Relaxed crystal structures

NbTcTe (F-43m), relaxed in r2SCAN:
{"group": "F-43m", "cell": {"a": 6.204}, "sites": [["Nb", "4a", 0, 0, 0], ["Tc", "4c", 0.25, 0.25, 0.25], ["Te", "4b", 0.5, 0.5, 0.5]]}

LiScRuTe (F-43m), relaxed in r2SCAN:
{"group": "F-43m", "cell": {"a": 6.386}, "sites": [["Sc", "4a", 0, 0, 0], ["Ru", "4c", 0.25, 0.25, 0.25], ["Te", "4b", 0.5, 0.5, 0.5], ["Li", "4d", 0.75, 0.75, 0.75]]}

LiScRuTe (F-43m), relaxed in r2SCAN:
{"group": "F-43m", "cell": {"a": 6.577}, "sites": [["Sc", "4a", 0, 0, 0], ["Ru", "4c", 0.25, 0.25, 0.25], ["Li", "4b", 0.5, 0.5, 0.5], ["Te", "4d", 0.75, 0.75, 0.75]]}

ZrRuTe (Pnma), relaxed in r2SCAN:
{"group": "Pnma", "cell": {"a": 6.944, "b": 4.218, "c": 7.733}, "sites": [["Zr", "4c", 0.0197, 0.25, 0.6926], ["Ru", "4c", 0.1342, 0.25, 0.0655], ["Te", "4c", 0.7594, 0.25, 0.1136]]}

ZrRuTe (P4/nmm), relaxed in r2SCAN:
{"group": "P4/nmm", "origin": 2, "cell": {"a": 3.687, "c": 10.36}, "sites": [["Ru", "2a", 0.75, 0.25, 0], ["Zr", "2c", 0.25, 0.25, 0.2086], ["Te", "2c", 0.25, 0.25, 0.6578]]}
